Relaxed structures from a DFT study of Al on W's site in W (Im-3m)

They can include metastable forms and reference structures, such as a clean host or a free molecule. Learned potentials proposed many of the starting structures, and made any amorphous part.

A periodic cell (AlW215), relaxed in r2SCAN:
216
Lattice="-9.507 9.507 9.507 9.507 -9.507 9.507 9.507 9.507 -9.507" pbc="T T T"
W 7.907 7.907 -7.907
W 6.34 6.34 -6.34
W 9.507 6.336 -6.336
W 6.336 9.507 -6.336
W 4.753 4.753 -4.753
W 7.923 4.756 -4.756
W 11.091 4.756 -4.756
W 4.756 7.923 -4.756
W 4.756 11.091 -4.756
W 7.924 7.924 -4.75
W 3.167 3.167 -3.167
W 6.335 3.168 -3.168
W 9.507 3.169 -3.169
W 12.679 3.168 -3.168
W 3.168 6.335 -3.168
W 6.339 6.339 -3.172
W 9.507 6.339 -3.169
W 3.169 9.507 -3.169
W 6.339 9.507 -3.169
W 3.168 12.679 -3.168
W 1.6 1.6 -1.6
W 4.757 1.583 -1.583
W 7.923 1.584 -1.584
W 11.091 1.584 -1.584
W 14.257 1.583 -1.583
W 1.583 4.757 -1.583
W 4.751 4.751 -1.584
W 7.922 4.753 -1.585
W 11.092 4.753 -1.585
W 1.584 7.923 -1.584
W 4.753 7.922 -1.585
W 7.923 7.923 -1.584
W 1.584 11.091 -1.584
W 4.753 11.092 -1.585
W 1.583 14.257 -1.583
Al 0 0 0
W 3.132 0 0
W 6.328 0 0
W 9.507 0 0
W 12.686 0 0
W 15.882 0 0
W 0 3.132 0
W 3.171 3.171 0
W 6.338 3.168 0
W 9.507 3.169 0
W 12.676 3.168 0
W 0 6.328 0
W 3.168 6.338 0
W 6.338 6.338 0
W 9.507 6.338 0
W 0 9.507 0
W 3.169 9.507 0
W 6.338 9.507 0
W 0 12.686 0
W 3.168 12.676 0
W 0 15.882 0
W 1.6 -1.6 1.6
W 4.757 -1.583 1.583
W 7.923 -1.584 1.584
W 11.091 -1.584 1.584
W 14.257 -1.583 1.583
W -1.6 1.6 1.6
W 1.6 1.6 1.6
W 4.757 1.583 1.583
W 7.923 1.584 1.584
W 11.091 1.584 1.584
W 14.257 1.583 1.583
W -1.583 4.757 1.583
W 1.583 4.757 1.583
W 4.751 4.751 1.584
W 7.922 4.753 1.585
W 11.092 4.753 1.585
W -1.584 7.923 1.584
W 1.584 7.923 1.584
W 4.753 7.922 1.585
W 7.923 7.923 1.584
W -1.584 11.091 1.584
W 1.584 11.091 1.584
W 4.753 11.092 1.585
W -1.583 14.257 1.583
W 1.583 14.257 1.583
W 0 0 3.132
W 3.167 -3.167 3.167
W 6.335 -3.168 3.168
W 9.507 -3.169 3.169
W 12.679 -3.168 3.168
W 3.171 0 3.171
W 6.338 0 3.168
W 9.507 0 3.169
W 12.676 0 3.168
W -3.167 3.167 3.167
W 0 3.171 3.171
W 3.167 3.167 3.167
W 6.335 3.168 3.168
W 9.507 3.169 3.169
W 12.679 3.168 3.168
W -3.168 6.335 3.168
W 0 6.338 3.168
W 3.168 6.335 3.168
W 6.339 6.339 3.172
W 9.507 6.339 3.169
W -3.169 9.507 3.169
W 0 9.507 3.169
W 3.169 9.507 3.169
W 6.339 9.507 3.169
W -3.168 12.679 3.168
W 0 12.676 3.168
W 3.168 12.679 3.168
W 7.924 7.924 4.75
W 4.753 -4.753 4.753
W 7.923 -4.756 4.756
W 11.091 -4.756 4.756
W 1.583 -1.583 4.757
W 4.751 -1.584 4.751
W 7.922 -1.585 4.753
W 11.092 -1.585 4.753
W -1.583 1.583 4.757
W 1.583 1.583 4.757
W 4.751 1.584 4.751
W 7.922 1.585 4.753
W 11.092 1.585 4.753
W -4.753 4.753 4.753
W -1.584 4.751 4.751
W 1.584 4.751 4.751
W 4.753 4.753 4.753
W 7.923 4.756 4.756
W 11.091 4.756 4.756
W -4.756 7.923 4.756
W -1.585 7.922 4.753
W 1.585 7.922 4.753
W 4.756 7.923 4.756
W -4.756 11.091 4.756
W -1.585 11.092 4.753
W 1.585 11.092 4.753
W 4.756 11.091 4.756
W 6.34 -6.34 6.34
W 9.507 -6.336 6.336
W 3.168 -3.168 6.335
W 6.339 -3.172 6.339
W 9.507 -3.169 6.339
W 0 0 6.328
W 3.168 0 6.338
W 6.338 0 6.338
W 9.507 0 6.338
W -3.168 3.168 6.335
W 0 3.168 6.338
W 3.168 3.168 6.335
W 6.339 3.172 6.339
W 9.507 3.169 6.339
W -6.34 6.34 6.34
W -3.172 6.339 6.339
W 0 6.338 6.338
W 3.172 6.339 6.339
W 6.34 6.34 6.34
W 9.507 6.336 6.336
W -6.336 9.507 6.336
W -3.169 9.507 6.339
W 0 9.507 6.338
W 3.169 9.507 6.339
W 6.336 9.507 6.336
W 7.907 -7.907 7.907
W 4.756 -4.756 7.923
W 7.924 -4.75 7.924
W 1.584 -1.584 7.923
W 4.753 -1.585 7.922
W 7.923 -1.584 7.923
W -1.584 1.584 7.923
W 1.584 1.584 7.923
W 4.753 1.585 7.922
W 7.923 1.584 7.923
W 7.924 4.75 7.924
W -4.756 4.756 7.923
W -1.585 4.753 7.922
W 1.585 4.753 7.922
W 4.756 4.756 7.923
W -7.907 7.907 7.907
W -4.75 7.924 7.924
W -1.584 7.923 7.923
W 1.584 7.923 7.923
W 4.75 7.924 7.924
W 7.907 7.907 7.907
W 6.336 -6.336 9.507
W 3.169 -3.169 9.507
W 6.339 -3.169 9.507
W 0 0 9.507
W 3.169 0 9.507
W 6.338 0 9.507
W -3.169 3.169 9.507
W 0 3.169 9.507
W 3.169 3.169 9.507
W 6.339 3.169 9.507
W -6.336 6.336 9.507
W -3.169 6.339 9.507
W 0 6.338 9.507
W 3.169 6.339 9.507
W 6.336 6.336 9.507
W 4.756 -4.756 11.091
W 1.584 -1.584 11.091
W 4.753 -1.585 11.092
W -1.584 1.584 11.091
W 1.584 1.584 11.091
W 4.753 1.585 11.092
W -4.756 4.756 11.091
W -1.585 4.753 11.092
W 1.585 4.753 11.092
W 4.756 4.756 11.091
W 3.168 -3.168 12.679
W 0 0 12.686
W 3.168 0 12.676
W -3.168 3.168 12.679
W 0 3.168 12.676
W 3.168 3.168 12.679
W 1.583 -1.583 14.257
W -1.583 1.583 14.257
W 1.583 1.583 14.257
W 0 0 15.882
